Relaxed point defects in LaAuBi2 (P4/nmm)

Each is one defect in a periodic cell, named by the atoms that it adds and removes. Nearby atoms may have rearranged, and its site needn't be the most stable one. Unless it was free, the lattice is the bulk crystal's, which may come from another functional.

One Bi vacancy (Au12Bi23La12), relaxed in r2SCAN+rVV10:
47
Lattice="-4.6701 9.3402 0 0 -4.6701 -10.1366 -14.0103 -9.3402 -20.2733" pbc="T T T"
Bi -15.19 -10.459 -28.729
La -12.849 -12.873 -28.008
Bi -12.866 -10.535 -25.294
Bi -15.186 -8.175 -25.322
Bi -15.208 -3.53 -25.297
La -15.135 -1.138 -22.651
La -15.115 -5.893 -22.623
Bi -12.82 -8.251 -22.009
Bi -12.899 -3.503 -21.976
Au -15.526 -3.498 -20.521
Au -17.526 -1.516 -20.524
Au -10.476 -7.99 -20.252
Au -12.692 -5.852 -20.219
Au -10.533 -3.533 -20.178
Au -12.696 -1.121 -20.235
Bi -15.199 -1.156 -18.658
Bi -10.492 -1.203 -18.274
Bi -10.516 -5.81 -18.231
La -12.905 -3.481 -17.855
La -8.113 -3.518 -17.872
La -8.18 -8.176 -17.836
Bi -8.144 -5.829 -15.18
Bi -10.512 -3.495 -15.206
Bi -5.827 -3.514 -15.2
Bi -12.87 -1.174 -15.184
Bi -8.163 -1.15 -15.201
Bi -10.495 1.184 -15.215
La -10.526 -1.13 -12.561
La -5.886 -1.206 -12.509
La -10.481 3.462 -12.527
Bi -8.175 -3.503 -12.01
Bi -3.53 -3.419 -11.866
Bi -8.124 1.161 -11.801
Au -3.493 -0.814 -10.374
Au -5.486 1.165 -10.375
Au -5.884 -3.665 -10.102
Au -1.168 -3.515 -10.114
Au -8.335 -1.225 -10.092
Au -8.278 3.541 -10.073
Bi -5.817 -1.171 -8.507
Bi -5.806 3.455 -8.433
La -3.488 -3.455 -7.746
La -3.491 1.179 -7.704
Bi -3.503 -1.17 -5.051
Bi -3.49 3.527 -5.011
Bi -5.822 5.845 -5.046
La -5.908 8.209 -2.361

One La vacancy (Au12Bi24La11), relaxed in r2SCAN+rVV10:
47
Lattice="-4.6701 9.3402 0 0 -4.6701 -10.1366 -14.0103 -9.3402 -20.2733" pbc="T T T"
Bi -15.115 -10.54 -28.599
Bi -12.838 -10.519 -25.39
Bi -15.181 -3.5 -25.353
Bi -15.187 -8.178 -25.301
La -15.174 -1.204 -22.658
La -15.188 -5.807 -22.605
Bi -12.833 -8.207 -22.298
Bi -12.819 -3.565 -21.905
Au -10.77 -8.208 -20.2
Au -12.84 -6.062 -20.228
Au -10.346 -3.576 -20.178
Au -13.099 -1.217 -20.15
Au -17.476 -1.035 -20.233
Au -15.219 -3.362 -20.072
Bi -10.532 -1.15 -18.549
Bi -10.614 -5.926 -18.396
Bi -15.356 -0.991 -18.241
La -8.188 -8.144 -17.863
La -12.845 -3.495 -17.848
La -8.178 -3.471 -17.758
Bi -10.506 -3.511 -15.165
Bi -12.847 -1.148 -15.167
Bi -10.52 1.162 -15.176
Bi -8.166 -5.854 -15.108
Bi -5.836 -3.511 -15.101
Bi -8.163 -1.157 -15.127
La -10.503 -1.181 -12.491
La -5.82 -1.179 -12.485
La -10.532 3.51 -12.425
Bi -8.158 1.158 -12.108
Bi -3.435 -3.534 -11.794
Bi -8.216 -3.494 -11.702
Au -0.898 -3.512 -10.079
Au -5.785 -3.404 -10.081
Au -8.221 -0.992 -10.05
Au -8.058 3.344 -10.078
Au -3.497 -1.145 -10.044
Au -5.962 1.217 -10.041
Bi -5.733 3.619 -8.253
Bi -5.863 -1.126 -8.24
La -3.49 -3.505 -7.719
La -3.53 1.183 -7.676
Bi -5.813 5.813 -5.121
Bi -3.509 -1.165 -4.999
Bi -3.504 3.494 -5.019
La -5.822 8.151 -2.389
Bi -3.524 5.859 -1.689
